Relaxed structures: amorphous Zr56Ti23Al21 oxide

A learned potential made each cell by melting and quenching, and DFT then relaxed it at 0 K.

A cell of the glass, with its volume free (Al8O68Ti8Zr20), relaxed in r2SCAN+rVV10:
104
Lattice="10.7947 0 0 0 10.7947 0 0 0 10.7947" pbc="T T T"
O 7.78 2.551 0.029
Zr 6.174 4.196 0.033
Zr 1.314 0.689 0.086
O 6.564 6.399 0.052
O 3.84 8.265 0.108
Al 8.982 1.07 0.452
O 4.693 2.889 0.521
O 10.785 7.355 0.532
O 1.577 9.419 0.531
O 9.699 4.475 0.562
O 2.003 2.562 0.702
O 4.329 5.618 0.899
Zr 9.261 8.519 0.96
O 9.957 10.44 1.005
O 3.327 0.24 1.051
Zr 0.322 5.641 1.541
O 7.173 8.602 1.521
Ti 3.194 9.213 1.505
O 5.962 0.641 1.605
Al 4.43 1.498 1.553
O 6.981 4.635 1.837
Ti 6.979 6.671 1.83
O 8.859 6.69 2.05
O 2.22 4.712 2.134
Zr 8.701 3.54 2.223
O 9.048 1.487 2.331
O 2.459 7.659 2.391
O 1.051 0.819 2.517
Ti 6.294 9.954 2.479
Zr 1.644 2.764 2.715
O 10.652 3.82 2.909
Zr 3.754 6.006 2.885
O 10.58 8.948 2.926
Ti 10.365 10.722 2.913
O 3.596 2.148 2.987
O 4.662 9.318 2.973
O 5.793 6.455 3.196
O 7.174 2.685 3.57
O 0.146 6.309 3.554
O 7.536 10.507 3.686
O 8.498 4.894 3.8
O 4.552 4.396 3.987
Al 9.19 6.559 3.989
Al 8.227 1.376 4.199
O 7.983 7.786 4.254
Zr 1.272 7.958 4.315
Zr 6.565 4.413 4.389
O 2.471 9.646 4.389
O 2.689 6.442 4.602
O 9.733 0.2 4.668
O 1.819 3.275 4.7
O 4.726 0.722 4.886
Zr 3.848 2.675 4.961
O 9.439 2.64 5.063
Ti 4.083 9.689 5.143
Zr 10.717 4.264 5.2
Zr 8.275 9.349 5.39
O 10.28 8.49 5.477
O 9.643 5.933 5.682
O 4.463 7.922 5.838
O 7.722 0.969 5.909
O 5.722 2.954 5.865
O 6.265 9.544 6.013
O 7.144 5.064 6.293
O 1.722 8.069 6.41
O 1.347 5.205 6.576
Zr 5.83 0.854 6.677
Zr 9.764 1.31 6.675
O 3.749 4.422 6.723
Zr 3.14 6.485 6.659
O 0.813 0.07 6.849
O 2.969 1.997 6.768
Al 5.938 7.976 6.947
O 3.837 10.321 6.926
O 0.23 2.926 6.979
Al 8.512 6.055 7.009
O 7.788 7.713 7.061
Ti 0.272 9.073 7.061
Ti 1.998 3.622 7.306
O 9.164 9.972 7.374
Al 2.457 0.467 7.473
Zr 5.714 4.225 7.608
O 5.267 6.382 7.588
O 9.487 5.259 8.246
O 6.67 0.005 8.261
O 8.687 2.079 8.267
O 5.867 2.284 8.388
O 3.014 7.034 8.7
O 0.457 8.473 8.748
Ti 7.792 9.329 8.73
O 6.036 8.44 8.762
O 2.101 3.719 9.032
O 7.264 4.394 9.104
O 2.124 0.534 9.163
Al 7.248 1.414 9.211
Zr 9.279 3.739 9.41
O 4.683 4.768 9.43
Zr 4.92 6.964 9.654
O 8.659 8.312 9.895
Zr 1.663 7.736 10.106
O 8.007 0.069 10.165
O 10.381 1.845 10.457
O 1.64 5.749 10.72
Zr 3.016 4.211 10.775

A cell of the glass, with its volume free (Al6O63Ti8Zr19), relaxed in r2SCAN+rVV10:
96
Lattice="10.3718 0 0 0 10.3718 0 0 0 10.3718" pbc="T T T"
O 5.49 0.207 0.042
O 5.628 5.129 0.182
O 4.711 8.099 0.174
O 2.207 7.389 0.337
O 7.968 9.416 0.322
O 2.736 10.26 0.364
O 0.138 9.979 0.517
Ti 7.476 5.604 0.783
O 3.351 5.315 0.961
Zr 5.717 2.142 1.14
Al 9.637 8.33 1.206
Ti 4.338 9.6 1.253
Ti 1.168 1.031 1.452
O 0.626 4.876 1.521
O 10.14 2.132 1.615
O 7.609 1.421 1.724
O 8.143 4.14 1.694
O 8.629 6.854 1.732
Al 4.877 5.248 1.893
Zr 1.91 6.208 2.124
Ti 7.579 9.998 2.052
O 0.635 7.799 2.216
O 6.049 9.037 2.328
O 4.662 0.863 2.386
O 6.388 6.13 2.37
Al 8.78 2.741 2.544
O 2.371 2.079 2.55
O 5.329 3.627 2.605
O 9.059 9.372 2.75
O 3.507 9.018 2.851
O 1.313 0.021 3.135
O 4.049 6.318 3.205
Ti 8.009 6.426 3.544
Al 1.505 3.072 3.717
O 2.375 4.578 3.659
Zr 3.285 0.586 3.913
O 10.123 3.302 3.89
Zr 5.079 8.033 3.863
O 7.784 2.374 3.978
Zr 0.658 8.692 4.06
O 1.868 7.058 4.397
O 9.41 7.254 4.436
Zr 6.163 3.531 4.466
O 6.968 7.66 4.489
O 7.668 4.917 4.556
Ti 3.026 5.807 4.901
O 2.151 2.07 5.121
O 4.768 9.709 5.125
O 4.792 2.011 5.201
Ti 9.028 3.067 5.414
O 2.288 9.667 5.484
O 7.433 10.094 5.533
O 4.809 4.674 5.637
O 4.329 7.115 5.713
O 10.103 9.494 5.676
Zr 8.389 8.405 5.939
O 9.829 1.7 6.16
O 7.215 2.755 6.3
O 2.068 4.859 6.252
Zr 6.175 0.823 6.472
Zr 1.069 0.578 6.588
Zr 3.462 3.192 6.564
O 9.474 4.183 6.893
O 7.344 6.718 6.882
Zr 3.768 8.77 6.898
Ti 5.724 5.954 7.023
O 10.172 6.792 7.112
Al 0.591 5.201 7.207
O 2.064 2.201 7.676
O 5.352 9.755 7.719
O 4.702 2.275 7.895
O 6.445 4.602 8.002
O 7.507 1.018 8.146
O 8.147 8.811 8.096
O 2.707 10.124 8.082
O 5.105 7.283 8.191
O 2.547 7.583 8.165
O 0.238 10.061 8.231
Zr 7.957 3.128 8.281
O 3.962 4.787 8.284
Zr 8.868 6.748 8.611
O 1.028 4.894 8.888
Al 5.241 3.829 9.194
Zr 9.024 0.21 9.251
Zr 3.168 1.466 9.255
O 9.466 2.224 9.322
Zr 6.29 8.79 9.342
Zr 1.514 8.844 9.508
O 8.731 4.885 9.595
Zr 3.639 6.402 9.578
O 6.679 2.868 9.831
O 7.234 7.04 9.855
O 10.064 7.768 9.876
O 1.597 2.181 10.294
Zr 0.21 3.791 10.293
O 4.214 2.814 10.36

A cell of the glass, with its volume free (Al8O66Ti8Zr19), relaxed in r2SCAN+rVV10:
101
Lattice="10.5359 0 0 0 10.5359 0 0 0 10.5359" pbc="T T T"
O 3.34 4.936 0.043
O 0.577 1.048 0.18
O 2.631 7.372 0.159
O 6.887 7.198 0.299
O 3.259 0.324 0.381
O 5.155 2.127 0.392
Zr 4.578 6.784 0.536
O 5.765 5.006 0.777
O 0.933 5.239 0.801
Al 8.298 8.28 0.832
O 9.721 3.384 0.859
O 2.152 2.916 0.963
Ti 9.476 5.286 0.954
O 9.584 9.602 1.14
O 9.709 7.145 1.321
O 5.957 10.524 1.335
O 1.651 9.412 1.394
Zr 1.986 1.004 1.838
Ti 2.403 4.587 1.777
O 4.463 7.965 2.132
Al 5.695 1.56 2.186
O 8.158 5.093 2.166
Ti 0.494 8.244 2.167
O 6.9 2.844 2.345
O 3.92 5.454 2.468
O 7.694 8.528 2.52
O 3.95 1.703 2.625
O 10.473 1.572 2.792
Zr 8.915 2.928 2.811
Zr 6.118 4.835 2.921
O 1.678 7.043 2.919
Zr 5.812 9.231 2.921
O 2.342 3.549 3.531
O 10.257 4.354 3.607
O 10.232 8.985 3.623
O 1.818 0.236 3.76
O 6.052 0.653 3.765
Zr 3.389 7.153 4.043
Al 3.815 2.643 4.095
O 5.662 6.527 4.096
Al 8.551 8.533 4.129
O 4.141 9.165 4.215
O 5.242 3.645 4.345
O 8.512 1.601 4.489
O 7.75 4.329 4.476
Zr 10.422 0.521 4.56
Al 9.204 5.371 4.603
O 8.435 6.911 4.799
O 6.79 8.95 4.767
Ti 2.902 10.098 5.15
Zr 1.302 3.969 5.251
O 2.801 5.657 5.27
O 3.516 1.479 5.357
Zr 7.145 0.447 5.463
O 2.188 8.318 5.481
O 8.914 9.79 5.485
O 0.396 2.185 5.853
Zr 6.445 7.179 5.918
Ti 6.781 3.752 5.978
O 10.352 5.224 5.979
O 1.12 10.406 6.283
O 2.866 3.576 6.477
O 4.536 7.408 6.495
O 6.189 2.117 6.569
O 5.86 5.19 6.606
O 3.815 10.193 6.799
O 10.034 7.738 6.963
Zr 3.799 5.367 7.087
O 8.188 3.928 7.159
O 6.556 8.908 7.239
Zr 1.314 8.545 7.337
O 8.003 0.543 7.434
Zr 3.763 1.772 7.409
Al 0.528 1.18 7.478
O 7.832 6.743 7.694
Zr 8.597 9.061 7.722
Zr 9.792 5.843 7.841
O 2.389 6.56 7.908
Zr 4.684 8.949 8.092
O 1.982 1.752 8.35
O 4.234 3.582 8.446
O 10.373 10.133 8.362
Zr 7.864 2.228 8.495
O 9.938 2.222 8.509
O 5.094 0.534 8.702
O 0.778 4.628 8.721
O 2.533 9.167 8.774
O 4.999 6.453 8.949
O 0.303 7.17 9.204
O 6.634 3.772 9.302
Zr 6.915 5.843 9.33
Ti 1.687 6.152 9.627
O 8.372 8.972 9.662
O 8.892 5.379 9.752
Zr 0.712 2.964 9.982
Ti 4.922 3.691 10.147
Ti 9.597 0.073 10.207
O 8.174 1.203 10.204
O 4.658 8.911 10.16
Al 4.956 0.314 10.441
Al 2.789 9.176 10.532

A cell of the glass, with its volume free (Al8O68Ti8Zr20), relaxed in r2SCAN+rVV10:
104
Lattice="10.8485 0 0 0 10.8485 0 0 0 10.8485" pbc="T T T"
Zr 3.784 10.143 0.088
Zr 9.173 8.328 0.202
Zr 2.938 2.88 0.441
O 5.831 10.238 0.401
Zr 10.124 4.388 0.475
O 9.491 6.408 0.722
O 8.368 10.502 0.777
O 3.806 1.181 0.914
Zr 10.204 0.523 0.954
Zr 4.326 6.153 0.977
O 8.264 4.17 1.051
O 4.388 8.229 1.101
O 2.088 6.694 1.292
O 10.67 9.251 1.271
O 10.269 2.451 1.431
Zr 7.558 5.941 1.506
O 7.641 8.077 1.539
O 3.454 4.319 1.787
O 2.615 10.046 1.879
O 0.503 4.579 2.098
O 5.74 5.436 2.214
Zr 6.722 9.753 2.239
O 1.956 2.131 2.344
Ti 3.151 0.798 2.832
O 10.481 0.409 3.056
Zr 3.753 8.706 3.095
O 4.865 10.556 3.066
Zr 1.5 6.053 3.217
O 3.833 6.607 3.205
Zr 0.106 9.111 3.323
Zr 0.261 2.888 3.391
Al 3.88 3.763 3.429
O 10.468 7.038 3.409
O 7.257 0.491 3.486
O 4.407 2.085 3.645
O 7.65 6.152 3.594
O 5.877 8.285 3.558
O 1.873 8.148 3.701
Ti 5.693 6.43 3.936
O 9.009 9.395 4.015
Al 8.952 0.492 4.08
O 2.283 4.211 4.072
O 9.252 2.314 4.253
O 2.268 0.173 4.359
Al 5.782 1.117 4.417
O 4.995 4.578 4.49
O 10.642 4.598 4.577
Zr 9.245 5.985 4.788
O 3.842 8.774 5.179
O 6.604 2.489 5.306
O 1.102 2.484 5.418
O 1.596 6.259 5.38
O 0.329 9.136 5.396
Al 8.295 2.874 5.616
O 5.846 6.568 5.727
O 9.026 0.241 5.836
O 5.426 0.085 5.87
Ti 1.642 4.457 5.878
O 7.957 4.611 5.878
Ti 1.833 0.85 6.039
Zr 2.1 8.206 6.029
Ti 9.279 9.133 5.992
Zr 5.867 4.373 6.234
O 7.563 8.667 6.233
O 9.769 7.141 6.344
Zr 5.591 8.86 6.35
O 3.3 1.439 6.688
O 3.162 4.757 6.866
O 1.992 9.994 7.139
O 8.813 2.384 7.244
O 0.34 4.443 7.367
O 4.077 7.784 7.409
Al 9.526 0.696 7.461
O 5.148 2.863 7.511
Ti 4.841 0.885 7.676
O 0.425 1.228 7.716
O 9.977 9.78 7.672
O 1.685 7.056 7.914
Ti 3.686 6.174 8.027
O 5.507 5.515 8.094
O 5.8 9.974 8.127
Zr 10.377 6.358 8.169
Ti 0.358 2.964 8.534
O 8.569 6.11 8.781
Zr 0.865 9.971 8.814
Al 8.163 2.461 8.925
O 8.793 0.748 9.134
O 3.862 0.503 9.154
O 6.435 1.561 9.155
Al 5.59 3.138 9.189
O 7.171 3.908 9.193
Al 6.935 5.664 9.184
O 10.745 8.106 9.516
O 7.981 8.711 9.534
O 9.739 3.154 9.595
Zr 7.11 10.433 9.672
O 1.604 3.069 9.767
O 0.42 5.505 9.875
O 3.434 6.217 9.866
O 2.37 9.033 9.933
O 0.665 0.389 10.337
O 4.459 3.653 10.339
Zr 1.633 7.128 10.273
O 6.26 6.197 10.711

A cell of the glass, with its volume free (Al6O63Ti8Zr19), relaxed in r2SCAN+rVV10:
96
Lattice="10.4231 0 0 0 10.4231 0 0 0 10.4231" pbc="T T T"
Zr 3.598 2.909 0.107
Ti 1.905 5.611 0.169
Ti 0.436 2.16 0.271
O 3.348 6.804 0.425
O 9.122 6.54 0.53
O 7.451 1.884 0.577
Zr 6.905 3.885 0.655
Zr 7.809 8.029 0.816
O 0.685 4.545 1.223
O 5.737 7.705 1.436
Al 0.794 8.823 1.445
O 6.929 9.94 1.382
O 5.118 2.707 1.545
O 3.183 4.63 1.529
O 10.083 1.43 1.741
O 2.112 2.352 1.725
O 5.947 5.228 1.769
O 9.446 9.132 1.77
Al 9.859 5.644 1.921
O 8.385 4.474 1.977
O 0.963 7.157 1.983
O 3.819 0.59 2.218
Zr 4.24 6.259 2.293
Zr 8.266 0.893 2.382
Zr 5.089 9.497 2.582
O 3.573 8.171 2.81
O 1.501 9.644 2.831
O 8.196 7.084 2.885
Ti 2.159 0.954 3.079
Zr 1.793 4.165 3.156
Ti 4.901 2.255 3.309
O 6.201 0.892 3.415
Al 9.172 8.437 3.448
Zr 7.204 5.328 3.456
O 0.008 5.16 3.581
Al 1.943 7.792 3.614
O 2.672 6.053 3.764
O 8.641 2.158 3.931
O 6.283 3.484 3.862
O 8.101 9.732 3.89
O 1.099 2.403 4.049
O 3.73 3.74 4.039
O 5.391 6.125 4.14
O 0.028 7.727 4.414
O 3.426 1.253 4.454
O 5.27 9.218 4.624
O 0.109 0.117 4.869
Ti 10.083 1.772 5.083
O 8.233 4.864 5.192
Ti 4.228 5.198 5.279
O 2.272 8.588 5.27
Zr 6.9 10.297 5.473
Zr 10.175 5.702 5.601
Zr 7.12 3.121 5.733
O 1.467 4.692 5.806
O 5.667 1.604 5.893
Al 3.891 1.579 6.142
O 8.32 1.482 6.206
Zr 0.426 8.967 6.189
O 3.755 6.56 6.277
Zr 4.066 8.548 6.295
O 5.557 4.46 6.423
O 8.66 9.301 6.472
O 0.174 2.173 6.928
O 6.089 9.061 6.948
O 3.584 0.102 7.021
O 3.084 2.866 6.958
O 10.399 7.196 6.997
O 9.92 4.747 7.44
Zr 1.424 3.681 7.588
O 7.83 6.829 7.595
O 7.429 3.318 7.776
Ti 7.667 8.575 7.853
O 1.054 9.859 7.862
Zr 8.894 1.966 8.21
Ti 6.161 4.832 8.299
O 3.5 8.425 8.323
O 7.477 0.444 8.506
O 5.35 6.391 8.451
Zr 9.392 6.168 8.803
Zr 2.995 10.365 8.999
O 9.153 8.467 9.266
Al 0.051 9.629 9.275
O 4.55 1.442 9.373
O 2.466 4.281 9.397
O 0.885 6.424 9.422
O 10.038 3.26 9.496
O 9.884 0.801 9.647
O 5.295 3.939 9.642
O 7.593 5.088 9.567
O 6.661 8.617 9.596
O 2.006 1.698 9.685
Zr 4.719 7.73 9.76
Zr 6.222 0.423 10.01
O 1.397 9.405 10.371
O 4.424 9.673 10.418

A cell of the glass, with its volume free (Al8O66Ti8Zr19), relaxed in r2SCAN+rVV10:
101
Lattice="10.6999 0 0 0 10.6999 0 0 0 10.6999" pbc="T T T"
O 0.371 6.802 0.193
Al 1.886 4.043 0.459
O 6.681 10.011 0.483
O 2.663 2.467 0.595
O 3.432 4.904 0.602
Zr 4.712 9.132 0.637
O 0.553 9.563 0.569
O 6.205 4.43 0.675
O 8.755 8.146 0.677
Zr 7.825 0.988 1.014
Zr 4.57 3.091 1.029
Ti 1.666 7.978 1.014
Zr 2.115 0.457 1.111
O 8.584 5.521 1.096
O 8.621 2.912 1.306
O 5.004 7.044 1.427
O 5.888 1.637 1.478
O 0.767 4.167 1.771
O 2.866 9.275 1.761
Al 3.812 5.835 2.106
O 2.179 6.538 2.133
Ti 9.653 8.925 2.067
O 0.81 1.212 2.311
O 9.156 10.689 2.32
Zr 9.695 4.387 2.356
O 3.601 1.11 2.634
O 0.484 8.212 2.749
O 5.34 9.563 2.657
O 4.518 4.312 2.793
Al 5.37 0.643 2.944
O 7.091 0.917 3.471
O 8.664 8.565 3.61
Al 0.333 1.876 3.789
O 10.105 5.822 3.782
Ti 5.05 8.064 3.771
O 3.846 6.592 3.896
O 9.829 3.143 4.018
Zr 1.267 6.658 3.993
O 6.367 6.937 4.239
Al 3.155 1.222 4.349
O 6.732 3.596 4.413
Zr 8.482 10.532 4.392
Zr 5.361 5.038 4.639
O 4.892 1.147 4.691
O 1.819 2.374 4.694
O 10.359 0.694 4.937
O 1.353 4.989 5.14
O 4.468 8.941 5.223
O 2.305 10.689 5.247
Ti 6.393 2.081 5.289
Ti 8.051 7.692 5.352
O 7.009 9.396 5.363
O 4.059 3.8 5.625
Zr 9.898 4.53 5.579
O 8.295 5.833 5.599
O 1.341 7.762 5.704
O 7.904 1.174 5.883
Al 2.275 3.649 5.982
O 9.529 8.334 6.091
Zr 2.701 9.102 6.387
Zr 0.837 1.103 6.603
O 5.94 5.253 6.621
O 0.512 3.379 6.82
O 8.526 3.616 7.045
Zr 5.761 9.127 7.032
O 6.028 2.392 7.098
O 7.107 7.572 7.126
O 2.6 1.994 7.204
O 10.145 5.905 7.273
Al 0.037 7.677 7.273
O 3.979 7.906 7.447
O 2.698 4.616 7.506
O 1.106 9.853 7.505
O 4.167 10.419 7.606
Zr 7.811 5.569 7.661
Zr 4.749 4.073 7.771
O 9.944 0.998 7.919
Zr 7.991 1.744 7.858
Ti 0.998 4.942 8.087
O 7.074 10.325 8.142
O 1.481 6.884 8.219
Al 3.147 7.114 8.767
O 9.83 8.375 8.798
Zr 3.488 1.12 8.874
O 6.557 4.591 8.981
O 4.324 5.821 8.999
Zr 10.675 10.197 9.333
O 4.509 2.789 9.427
O 9.068 4.846 9.461
O 7.636 6.866 9.519
O 1.615 0.685 9.686
O 1.05 4.257 9.667
O 5.63 8.268 9.667
Zr 7.646 9.03 9.663
O 7.574 2.205 9.844
O 8.931 10.675 10.214
Zr 5.757 6.191 10.284
O 2.972 7.962 10.314
Ti 7.82 3.927 10.531
Ti 9.378 6.521 10.463
O 3.997 0.144 10.624
